Relaxed point defects in BeSnAsP (Cc)

Each is one defect in a periodic cell, named by the atoms that it adds and removes. Nearby atoms may have rearranged, and its site needn't be the most stable one. Unless it was free, the lattice is the bulk crystal's, which may come from another functional.

V in place of one Sn atom (As12Be12P12Sn11V, atomic moments summing to 1 μB), relaxed in r2SCAN:
48
Lattice="-3.8721 -7.7935 5.5333 3.8721 -7.7935 -5.5333 7.8281 -3.8967 5.5293" pbc="T T T"
Sn 5.93 -8.795 -2.766
Be 1.949 -8.685 -2.755
V 2.063 -4.918 -2.787
P 4.143 -12.475 -1.382
As 3.732 -8.973 -1.379
Be 0.004 -14.678 -0.001
Be 3.899 -10.79 -0.011
Sn 0.082 -10.716 0.035
Sn 7.915 -10.67 0.032
Be 0.025 -6.915 -0.022
Sn 3.978 -6.769 -0.014
Sn 0.136 -2.907 -0.041
P 6.119 -14.801 1.388
As 1.803 -14.406 1.376
P 2.211 -10.907 1.391
P 10.011 -10.795 1.449
As 5.688 -10.515 1.382
P 6.09 -7.002 1.382
As 1.794 -6.616 1.387
P 2.217 -3.105 1.385
Be 5.876 -8.707 2.745
Be 5.86 -16.496 2.752
Sn 5.95 -12.7 2.772
Be 1.935 -12.592 2.751
Sn 2.088 -8.799 2.768
Be -1.927 -8.703 2.764
Sn -1.829 -4.894 2.761
Sn 5.966 -4.898 2.767
Be 1.972 -4.794 2.759
As 7.835 -8.968 4.04
As 7.668 -16.774 4.133
P 0.122 -12.481 4.086
As -0.126 -8.958 4.142
P 4.162 -16.373 4.155
As 3.736 -12.875 4.152
P 8.057 -12.514 4.157
P 4.194 -8.576 4.161
As 3.773 -5.057 4.157
Be 3.918 -14.686 5.528
Be 0.02 -10.777 5.511
Sn 4.028 -10.689 5.535
Be 3.95 -6.878 5.523
Sn 0.14 -6.783 5.543
P 6.148 -10.913 6.898
As 1.817 -10.519 6.898
As 5.764 -6.6 6.882
As 5.72 -14.548 7
P 4.204 -12.465 9.677

Ti in place of one Sn atom (As12Be12P12Sn11Ti), loosely relaxed in r2SCAN:
48
Lattice="-3.8721 -7.7935 5.5333 3.8721 -7.7935 -5.5333 7.8281 -3.8967 5.5293" pbc="T T T"
Sn 5.936 -8.792 -2.764
Be 1.946 -8.71 -2.759
Ti 2.061 -4.933 -2.774
P 4.142 -12.473 -1.379
As 3.737 -8.97 -1.382
Be 0.006 -14.696 0
Be 3.899 -10.785 -0.01
Sn 0.08 -10.717 0.027
Sn 7.91 -10.668 0.017
Sn 3.978 -6.768 -0.017
Sn 0.138 -2.913 -0.023
P 6.12 -14.797 1.388
As 1.806 -14.404 1.377
P 2.207 -10.9 1.389
P 10.004 -10.862 1.428
As 5.691 -10.515 1.377
P 6.089 -6.997 1.373
As 1.792 -6.609 1.382
P 2.222 -3.105 1.391
Be 5.861 -8.701 2.744
Be 5.867 -16.491 2.753
Sn 5.963 -12.697 2.772
Be 1.959 -12.589 2.756
Sn 2.073 -8.794 2.771
Sn -1.829 -4.907 2.766
Sn 5.964 -4.896 2.764
Be 1.97 -4.794 2.76
As 7.665 -16.783 4.14
As 3.756 -12.87 4.147
P 0.194 -12.464 4.104
As -0.135 -8.955 4.143
As 7.762 -8.966 4.051
P 4.168 -16.367 4.153
P 8.064 -12.509 4.159
P 4.178 -8.573 4.152
As 3.77 -5.06 4.154
Be 3.927 -14.679 5.525
Be 0.032 -10.772 5.517
Be 7.843 -10.798 5.505
Sn 4.029 -10.683 5.53
Be 3.945 -6.882 5.52
Sn 0.141 -6.782 5.541
P 6.143 -10.912 6.902
As 1.825 -10.51 6.905
As 5.758 -6.623 6.887
As 5.718 -14.5 6.993
Be 5.894 -12.595 8.29
P 4.2 -12.478 9.68

Ti in place of one Sn atom (As12Be12P12Sn11Ti, charge +2), loosely relaxed in r2SCAN:
48
Lattice="-3.8721 -7.7935 5.5333 3.8721 -7.7935 -5.5333 7.8281 -3.8967 5.5293" pbc="T T T"
Ti 2.557 -4.904 -3.18
Be 1.943 -8.81 -2.754
Sn 5.907 -8.814 -2.746
As 3.709 -9 -1.375
P 4.138 -12.478 -1.343
Be 3.861 -10.797 0.009
Sn 0.065 -10.721 0.048
Sn 7.867 -10.694 0.01
Sn 3.931 -6.801 -0.025
Sn 0.181 -2.9 -0.042
Be -0.041 -14.698 0.093
Be 0.038 -7.241 0.238
P 6.069 -6.95 1.339
P 6.111 -14.807 1.408
As 1.779 -14.416 1.414
P 2.178 -10.904 1.423
As 5.67 -10.5 1.377
As 1.796 -6.601 1.421
P 2.227 -3.122 1.406
P 9.919 -10.971 1.477
Be 5.902 -8.68 2.702
Be 5.84 -16.486 2.781
Sn 5.905 -12.693 2.758
Be 1.911 -12.599 2.78
Sn 2.103 -8.794 2.813
Be -1.953 -8.668 2.849
Sn -1.824 -4.922 2.817
Sn 5.942 -4.869 2.774
Be 1.951 -4.784 2.792
As 8.114 -8.5 3.425
As 3.721 -12.856 4.149
P 8.02 -12.519 4.135
As 7.63 -16.8 4.18
P 4.145 -16.383 4.165
P 0.176 -12.456 4.175
As -0.125 -8.956 4.17
P 4.248 -8.573 4.17
As 3.756 -5.089 4.16
Be 3.882 -14.676 5.499
Sn 4.017 -10.683 5.541
Be 3.934 -6.898 5.535
Be 0.039 -10.751 5.557
Sn 0.126 -6.786 5.571
P 6.103 -10.929 6.946
As 1.826 -10.488 6.921
As 5.769 -6.698 6.864
As 5.538 -14.4 7.043
P 4.164 -12.425 9.715

Ti in place of one Sn atom (As12Be12P12Sn11Ti, charge -2, atomic moments summing to 1.4 μB), relaxed in r2SCAN:
48
Lattice="-3.8721 -7.7935 5.5333 3.8721 -7.7935 -5.5333 7.8281 -3.8967 5.5293" pbc="T T T"
Sn 5.931 -8.803 -2.759
Be 1.953 -8.68 -2.787
Ti 2.073 -4.922 -2.771
P 4.142 -12.471 -1.386
As 3.724 -8.967 -1.376
Be 3.899 -10.786 -0.017
Sn 0.047 -10.671 0.04
Sn 7.951 -10.69 0.041
Sn 4.014 -6.738 -0.018
Sn 0.105 -2.948 -0.044
P 6.119 -14.802 1.389
As 1.787 -14.401 1.378
P 2.21 -10.904 1.378
P 10.055 -10.862 1.413
As 5.687 -10.504 1.364
P 6.116 -7.026 1.395
As 1.787 -6.62 1.365
P 2.218 -3.114 1.385
Sn -1.844 -4.894 2.75
Be 1.965 -4.808 2.742
Be 5.872 -16.488 2.769
Sn 5.976 -12.683 2.773
Be 1.952 -12.577 2.765
Sn 2.063 -8.796 2.768
Be 5.876 -8.711 2.776
Sn 5.974 -4.916 2.77
As 3.753 -12.873 4.128
P 8.087 -12.475 4.141
P 0.224 -12.441 4.129
As -0.152 -8.978 4.147
As 7.734 -9.007 4.079
As 3.753 -5.076 4.136
As 7.669 -16.766 4.155
P 4.168 -16.366 4.158
P 4.172 -8.573 4.156
Be 7.829 -18.603 5.513
Be 3.936 -14.669 5.526
Be 0.047 -10.791 5.53
Be 7.824 -10.786 5.5
Sn 4.034 -10.692 5.542
Be 3.938 -6.883 5.518
Sn 0.128 -6.79 5.539
P 6.15 -10.923 6.919
As 1.824 -10.504 6.927
As 5.735 -6.595 6.899
As 5.691 -14.473 6.968
Be 5.881 -12.614 8.266
P 4.214 -12.482 9.678

Ti in place of one Sn atom (As12Be12P12Sn11Ti, charge -1, atomic moments summing to 0.8 μB), loosely relaxed in r2SCAN:
48
Lattice="-3.8721 -7.7935 5.5333 3.8721 -7.7935 -5.5333 7.8281 -3.8967 5.5293" pbc="T T T"
Sn 5.938 -8.792 -2.761
Be 1.96 -8.678 -2.771
Ti 2.078 -4.928 -2.77
P 4.145 -12.476 -1.382
As 3.741 -8.964 -1.372
Be 3.908 -10.787 -0.008
Sn 0.065 -10.679 0.042
Sn 7.941 -10.684 0.029
Be 0.014 -6.89 -0.019
Sn 4.018 -6.747 -0.016
Sn 0.115 -2.933 -0.035
P 6.126 -14.792 1.392
As 1.804 -14.402 1.374
P 2.212 -10.901 1.385
P 10.036 -10.858 1.407
As 5.701 -10.511 1.372
P 6.115 -7.019 1.39
As 1.807 -6.623 1.375
P 2.217 -3.104 1.39
Be 1.974 -4.805 2.749
Be 5.879 -16.484 2.766
Sn 5.981 -12.685 2.779
Be 1.953 -12.583 2.768
Sn 2.072 -8.799 2.775
Be 5.888 -8.712 2.774
Sn -1.829 -4.897 2.752
Sn 5.982 -4.912 2.77
As 3.763 -12.871 4.137
P 0.219 -12.456 4.135
As 7.756 -8.989 4.088
As 3.769 -5.065 4.143
As 7.683 -16.759 4.151
P 4.17 -16.37 4.156
P 8.088 -12.486 4.155
As -0.133 -8.967 4.152
P 4.18 -8.578 4.161
Be 7.834 -18.592 5.512
Be 3.945 -14.673 5.526
Be 0.047 -10.785 5.537
Sn 4.043 -10.693 5.54
Be 3.951 -6.879 5.521
Sn 0.141 -6.789 5.54
P 6.154 -10.916 6.917
As 1.837 -10.507 6.925
As 5.753 -6.6 6.902
As 5.717 -14.487 6.974
Be 5.897 -12.611 8.281
P 4.215 -12.482 9.681

Li in place of one Be atom (As12Be11LiP12Sn12, charge +1), loosely relaxed in r2SCAN:
48
Lattice="-3.8721 -7.7935 5.5333 3.8721 -7.7935 -5.5333 7.8281 -3.8967 5.5293" pbc="T T T"
Sn 5.92 -8.745 -2.915
Be 1.914 -8.682 -2.721
Sn 2.033 -4.891 -2.748
P 4.221 -12.496 -1.353
As 3.78 -8.967 -1.406
Be 3.926 -10.798 -0.034
Sn 0.097 -10.629 0.037
Be 0.053 -6.869 0.025
Sn 4.05 -6.824 0.024
Sn 7.753 -10.622 0.09
Sn 0.164 -2.936 0.086
As 1.196 -14.812 0.545
P 6.036 -14.783 1.399
P 2.23 -10.933 1.354
P 6.16 -7.027 1.449
As 1.861 -6.628 1.405
P 2.265 -3.178 1.442
P 9.874 -10.888 1.458
As 5.594 -10.491 1.458
Be 5.88 -16.438 2.779
Sn 5.974 -12.691 2.801
Sn 2.169 -8.812 2.782
Be -1.751 -8.722 2.77
Be 5.891 -8.7 2.829
Sn 6.017 -4.927 2.818
Sn -1.717 -4.832 2.752
Be 2.053 -4.848 2.807
Be 2.024 -12.231 3.023
As 7.787 -16.582 4.069
P 4.138 -16.351 4.141
As 3.788 -12.843 4.213
P 0.27 -12.502 4.177
P 8.072 -12.436 4.19
As 0.008 -9.046 4.151
As 7.694 -8.961 4.187
P 4.217 -8.568 4.221
As 3.822 -5.051 4.231
Li 6.572 -18.547 4.68
Be 3.942 -14.686 5.544
Sn 0.021 -6.83 5.513
Be 0.071 -10.831 5.576
Sn 4.103 -10.658 5.623
Be 3.922 -6.883 5.575
As 5.728 -14.401 6.934
As 5.752 -6.565 6.918
P 6.224 -10.888 6.979
As 1.879 -10.519 6.986
P 4.506 -12.515 9.809

Li in place of one Be atom (As12Be11LiP12Sn12, charge +3), loosely relaxed in r2SCAN:
48
Lattice="-3.8721 -7.7935 5.5333 3.8721 -7.7935 -5.5333 7.8281 -3.8967 5.5293" pbc="T T T"
Sn 6.191 -8.629 -2.955
Be 2.069 -8.731 -2.735
Sn 2.102 -4.823 -2.708
As 3.957 -8.944 -1.505
P 4.179 -12.599 -1.156
Be 3.977 -10.78 0.003
Be 0.1 -6.86 0.027
Sn 4.055 -6.839 -0.001
Sn 7.713 -10.672 0.086
Sn 0.165 -10.576 0.118
Sn 0.174 -2.926 0.083
As 0.282 -14.625 0.175
P 2.293 -10.866 1.412
P 9.93 -10.869 1.444
P 6.16 -7.112 1.383
As 1.881 -6.583 1.414
P 6.196 -14.807 1.465
As 5.637 -10.532 1.527
P 2.268 -3.125 1.462
Sn 5.936 -5.034 2.688
Be 5.924 -16.478 2.763
Be -1.812 -8.651 2.807
Be 5.906 -8.709 2.836
Sn -1.617 -4.902 2.792
Sn 6.049 -12.724 2.861
Sn 2.109 -8.736 2.863
Be 2.007 -4.832 2.896
Be 2.103 -12.246 3.023
Li 6.002 -18.392 4.145
As 7.816 -16.608 4.1
P 4.264 -16.393 4.215
As 3.844 -12.87 4.232
P 0.34 -12.504 4.184
P 8.185 -12.438 4.185
As -0.096 -8.993 4.236
As 7.726 -8.963 4.173
P 4.222 -8.58 4.224
As 3.82 -5.09 4.228
Be 4 -14.701 5.567
Be 0.058 -10.834 5.567
Sn 4.121 -10.669 5.615
Be 4.001 -6.911 5.584
Sn 0.049 -6.958 5.867
As 1.881 -10.549 6.946
As 5.754 -14.356 6.961
P 6.243 -10.896 6.959
As 5.795 -6.62 6.964
P 4.222 -12.527 9.653

Li in place of one Be atom (As12Be11LiP12Sn12, charge +2, atomic moments summing to 0.6 μB), relaxed in r2SCAN:
48
Lattice="-3.8721 -7.7935 5.5333 3.8721 -7.7935 -5.5333 7.8281 -3.8967 5.5293" pbc="T T T"
Sn 6.073 -8.591 -2.952
Be 2.052 -8.738 -2.721
Sn 2.106 -4.846 -2.714
As 3.896 -8.98 -1.433
P 4.24 -12.538 -1.229
Be 3.965 -10.785 -0.001
Be 0.1 -6.871 0.029
Sn 4.041 -6.85 0.009
Sn 7.732 -10.669 0.076
Sn 0.166 -10.592 0.114
Sn 0.195 -2.942 0.097
As 0.38 -14.653 0.216
Sn 3.829 -14.628 0.306
P 6.157 -14.805 1.426
P 2.285 -10.889 1.424
P 9.959 -10.888 1.439
P 6.161 -7.107 1.388
As 1.875 -6.597 1.426
As 5.643 -10.536 1.514
P 2.289 -3.115 1.471
Sn 5.958 -5.03 2.707
Be 5.909 -16.457 2.754
Sn 6.041 -12.739 2.838
Be -1.786 -8.668 2.815
Be 5.91 -8.717 2.832
Sn -1.605 -4.885 2.793
Sn 2.104 -8.756 2.868
Be 2.029 -4.816 2.85
Be 2.086 -12.27 3.028
As 7.826 -16.61 4.097
Li 6.051 -18.372 4.152
P 4.226 -16.4 4.191
As 3.842 -12.876 4.23
P 0.331 -12.499 4.203
P 8.162 -12.447 4.185
As 7.729 -8.972 4.175
P 4.227 -8.585 4.22
As 3.826 -5.09 4.219
As -0.076 -8.963 4.259
Be 4 -14.718 5.559
Be 0.061 -10.809 5.573
Sn 4.128 -10.674 5.615
Be 3.991 -6.913 5.586
As 5.794 -6.617 6.948
As 5.755 -14.37 6.961
P 6.244 -10.898 6.971
As 1.892 -10.548 6.954
P 4.256 -12.538 9.672

Li in place of one Be atom (As24Be23LiP24Sn24, charge -1), relaxed in r2SCAN:
96
Lattice="-11.7282 0 -5.5279 -0.0559 7.7935 -11.064 -0.0559 -7.7935 -11.064" pbc="T T T"
Sn -9.756 -0.978 -24.891
P -7.659 -0.774 -23.494
Be -11.802 -2.984 -22.127
Be -7.919 0.899 -22.109
Sn -11.723 1.004 -22.134
Sn -3.921 1.004 -22.1
As -9.995 -2.7 -20.755
P -9.624 0.772 -20.74
As -6.138 1.197 -20.743
P -1.926 0.751 -20.634
Sn -9.759 -4.89 -19.37
Sn -5.861 -0.998 -19.368
Be -9.852 -0.902 -19.35
Sn -9.757 2.89 -19.367
Be -2.1 -0.917 -19.303
Be -5.957 2.996 -19.347
P -7.65 -4.678 -17.975
As -8.052 -1.192 -17.972
As -0.244 -1.187 -17.989
P -11.55 -0.765 -17.967
As -4.171 2.716 -17.962
P -7.661 3.131 -17.968
P -3.789 -0.784 -17.942
Li -11.781 -6.918 -16.572
Be -7.882 -3.003 -16.584
Sn -11.681 -2.902 -16.62
Sn -3.91 -2.896 -16.592
Be -11.781 0.904 -16.589
Be -3.999 0.909 -16.575
Sn -7.791 1.01 -16.598
Be -7.887 4.812 -16.581
Sn -11.684 4.907 -16.628
Sn -3.903 4.9 -16.598
P -9.584 -3.13 -15.209
P -1.793 -3.109 -15.237
As -6.094 -2.727 -15.193
P -5.695 0.772 -15.197
As -9.985 1.194 -15.205
As -2.192 1.188 -15.212
P -9.592 4.689 -15.208
P -1.798 4.655 -15.233
As -6.089 5.099 -15.201
As -9.885 -6.565 -15.139
Sn -5.809 -4.924 -13.819
Be -9.776 -4.786 -13.781
Be -2.014 -4.763 -13.847
Sn -9.717 -1.014 -13.838
Sn -1.917 -1.008 -13.838
Be -5.919 -0.91 -13.814
Sn -5.822 2.898 -13.832
Be -9.815 3.009 -13.823
Be -2.018 2.991 -13.824
Be -5.899 6.898 -13.811
As -0.231 -5.02 -12.515
As -7.993 -5.084 -12.425
P -11.524 -4.675 -12.446
P -3.709 -4.677 -12.435
As -4.113 -1.193 -12.444
P -7.618 -0.776 -12.438
As -8.017 2.714 -12.443
As -0.223 2.693 -12.445
P -11.518 3.124 -12.443
P -3.721 3.126 -12.44
As -4.099 6.611 -12.444
Sn -7.723 -2.901 -11.068
Be -7.846 0.906 -11.057
Sn -11.646 1.007 -11.059
Sn -3.851 1.007 -11.067
Be -3.947 4.808 -11.052
Sn -7.741 4.911 -11.066
Be -3.94 -2.998 -11.049
P -5.638 -3.115 -9.662
As -9.931 -2.731 -9.717
As -2.141 -2.717 -9.679
P -9.54 0.773 -9.68
P -1.751 0.77 -9.675
As -6.048 1.188 -9.676
P -5.648 4.67 -9.669
As -2.148 5.097 -9.683
Sn -1.922 -4.915 -8.283
Be -9.762 -0.952 -8.339
Sn -5.786 -1.003 -8.283
Be -1.982 -0.914 -8.292
Sn -1.89 2.9 -8.31
Be -5.886 2.994 -8.283
P -11.458 -0.882 -7.026
As -7.986 -1.176 -6.909
As -0.182 -1.188 -6.917
P -3.678 -0.776 -6.906
As -4.084 2.703 -6.914
Be -0.028 -3.004 -5.536
Be -3.891 0.903 -5.523
Sn -7.709 1.012 -5.503
P -5.584 0.767 -4.149
As -2.108 1.19 -4.144
Sn -1.849 -1.03 -2.786

Li in place of one Be atom (As24Be23LiP24Sn24, atomic moments summing to 0.6 μB), relaxed in r2SCAN:
96
Lattice="-11.7282 0 -5.5279 -0.0559 7.7935 -11.064 -0.0559 -7.7935 -11.064" pbc="T T T"
Sn -9.772 -1.003 -24.899
P -7.662 -0.77 -23.503
Be -11.802 -3.001 -22.12
Be -7.929 0.882 -22.109
Sn -11.721 1.006 -22.128
Sn -3.915 1 -22.097
As -9.992 -2.692 -20.758
P -9.621 0.769 -20.733
As -6.132 1.193 -20.741
P -1.916 0.748 -20.618
Sn -9.734 -4.892 -19.387
Sn -5.857 -1.01 -19.363
Sn -9.756 2.893 -19.365
Be -9.85 -0.906 -19.346
Be -2.114 -0.928 -19.299
Be -5.962 2.998 -19.349
P -7.635 -4.662 -17.98
As -8.046 -1.191 -17.968
As -0.247 -1.189 -17.981
P -11.544 -0.758 -17.968
As -4.175 2.71 -17.961
P -7.66 3.13 -17.97
P -3.786 -0.792 -17.93
Be -7.877 -3.002 -16.579
Sn -11.678 -2.883 -16.609
Sn -3.898 -2.91 -16.58
Be -11.78 0.909 -16.59
Be -3.999 0.902 -16.573
Sn -7.788 1.013 -16.594
Be -7.883 4.81 -16.585
Sn -11.689 4.902 -16.639
Sn -3.903 4.899 -16.607
Li -11.77 -6.951 -16.54
P -9.575 -3.11 -15.202
P -1.775 -3.122 -15.214
As -6.085 -2.724 -15.188
P -5.691 0.772 -15.197
As -9.985 1.2 -15.21
As -2.192 1.182 -15.211
P -9.593 4.682 -15.223
P -1.799 4.653 -15.234
As -6.085 5.097 -15.205
As -9.831 -6.539 -15.112
Sn -5.798 -4.925 -13.824
Be -2.019 -4.793 -13.83
Be -9.795 -4.75 -13.773
Sn -9.719 -0.995 -13.831
Sn -1.915 -1.011 -13.829
Be -5.915 -0.907 -13.813
Sn -5.82 2.897 -13.835
Be -9.817 3.008 -13.826
Be -2.019 2.989 -13.827
Be -5.907 6.894 -13.819
As -0.185 -5.02 -12.497
As -8.016 2.71 -12.451
As -0.225 2.69 -12.453
As -7.983 -5.099 -12.427
P -11.528 -4.669 -12.436
P -3.701 -4.679 -12.424
As -4.112 -1.195 -12.442
P -7.614 -0.772 -12.443
P -11.518 3.127 -12.449
P -3.719 3.125 -12.446
As -4.098 6.611 -12.443
Sn -7.729 -2.892 -11.075
Be -7.842 0.906 -11.06
Sn -11.642 1.008 -11.068
Sn -3.848 1.007 -11.071
Be -3.947 4.799 -11.058
Sn -7.743 4.903 -11.077
Be -3.943 -2.997 -11.047
P -5.642 -3.12 -9.668
As -9.931 -2.731 -9.72
As -2.141 -2.718 -9.677
P -9.537 0.771 -9.688
P -1.749 0.767 -9.681
As -6.044 1.19 -9.683
P -5.644 4.671 -9.678
As -2.147 5.099 -9.685
Sn -1.926 -4.911 -8.274
Sn -5.785 -1.002 -8.293
Be -9.759 -0.947 -8.344
Be -1.982 -0.91 -8.294
Sn -1.887 2.895 -8.321
Be -5.882 2.993 -8.292
P -11.455 -0.876 -7.031
As -7.983 -1.182 -6.917
As -0.185 -1.188 -6.918
P -3.68 -0.779 -6.913
As -4.073 2.705 -6.919
Be -0.031 -2.996 -5.532
Be -3.891 0.899 -5.531
Sn -7.686 1.012 -5.536
P -5.576 0.765 -4.149
As -2.104 1.193 -4.146
Sn -1.854 -1.032 -2.793
